Relaxed structures from a DFT study of the aqueous cleavage of the Si-O bond of Si(CH3)(OH)2-OSiH3 (a cluster model of a low-k organosilicate) by water (helped by H2PO4⁻); 3 further explicit waters

They can include metastable forms and fragments. Learned potentials proposed many of the starting structures.

The reactants' complex (1 C, 18 H, 11 O, 1 P and 2 Si atoms, charge -1, singlet), relaxed in B3LYP-D4 in a continuum of water:
33
pbc="F F F"
C -1.775 -2.936 0.91
Si -0.861 -1.581 0.069
O -1.474 -0.128 0.558
O 0.731 -1.697 0.485
O -0.998 -1.632 -1.562
Si -0.383 -2.107 -3.012
O 0.19 3.525 0.683
O 1.56 1.528 1.826
P 0.968 0.823 3.03
O 1.351 -0.737 2.961
O -0.634 0.862 2.917
O 1.338 1.316 4.388
O -1.178 1.989 -1.018
O 2.319 0.18 -0.411
O 0.944 1.201 -2.575
H -1.688 -2.836 2.004
H -2.843 -2.909 0.644
H -1.368 -3.917 0.62
H -1.41 0.654 -0.062
H 1.37 -1.044 0.053
H -0.875 -1.182 -4.058
H -0.849 -3.482 -3.316
H 1.098 -2.092 -2.977
H 0.728 2.816 1.133
H 0.838 4.098 0.246
H 1.149 -1.164 2.087
H -0.985 0.528 2.046
H -1.975 2.427 -1.353
H -0.723 2.645 -0.418
H 1.873 0.592 -1.19
H 2.085 0.746 0.366
H 1.344 1.997 -2.954
H 0.13 1.519 -2.117

The products' complex (1 C, 18 H, 11 O, 1 P and 2 Si atoms, charge -1, singlet), relaxed in B3LYP-D4 in a continuum of water:
33
pbc="F F F"
C -3.367 -1.923 -0.738
Si -1.928 -0.807 -0.472
O -0.806 -1.115 -1.627
O -2.38 0.799 -0.511
O 1.331 0.581 -1.302
Si 1.591 1.753 -2.449
O 2.399 -0.37 2.712
O -0.853 1.264 2.508
P 0.081 2.267 1.681
O -0.834 2.782 0.469
O 1.243 1.471 1.105
O 0.417 3.434 2.544
O 2.478 -1.934 -0.938
O -1.263 -0.921 1.028
O 0.952 -2.277 1.362
H -3.832 -1.737 -1.72
H -3.049 -2.977 -0.704
H -4.129 -1.766 0.042
H 0.001 -0.548 -1.584
H -2.906 1.107 -1.265
H 2.025 1.056 -3.682
H 0.346 2.511 -2.722
H 2.643 2.696 -1.995
H 2.001 0.358 2.167
H 2.123 -0.182 3.622
H -1.383 2.07 0.043
H 1.263 0.907 -0.339
H 2.219 -2.477 -1.697
H 2.153 -1.031 -1.152
H -0.424 -1.474 1.142
H -1.038 0.414 2.014
H 1.456 -2.256 0.513
H 1.47 -1.671 1.947

An intermediate (1 C, 18 H, 11 O, 1 P and 2 Si atoms, charge -1, singlet), relaxed in B3LYP-D4 in a continuum of water:
33
pbc="F F F"
C -2.512 -1.115 -1.318
Si -1.444 0.383 -0.933
O 0.136 0.56 -1.606
O -2.03 1.396 -2.267
O -0.591 -0.521 0.416
Si -0.907 -0.578 2.024
O 1.861 1.961 0.113
O 2.133 -1.085 -1.761
P 2.087 -2.42 -0.922
O 3.011 -2.197 0.334
O 2.551 -3.6 -1.685
O 0.606 -2.591 -0.43
O -1.962 1.496 0.252
O -0.191 3.223 1.479
O 2.931 0.03 1.624
H -3.364 -0.888 -1.977
H -1.893 -1.874 -1.827
H -2.893 -1.583 -0.397
H 0.099 1.025 -2.456
H -2.973 1.288 -2.453
H -2.356 -0.745 2.308
H -0.19 -1.759 2.573
H -0.422 0.623 2.75
H 1.217 2.478 0.65
H 1.291 1.475 -0.522
H 2.924 -1.312 0.837
H 1.334 -0.462 -1.68
H 0.131 -1.742 -0.076
H -2.528 2.182 -0.13
H -0.846 2.584 1.107
H -0.156 3.013 2.425
H 2.511 0.765 1.091
H 2.435 -0.012 2.455
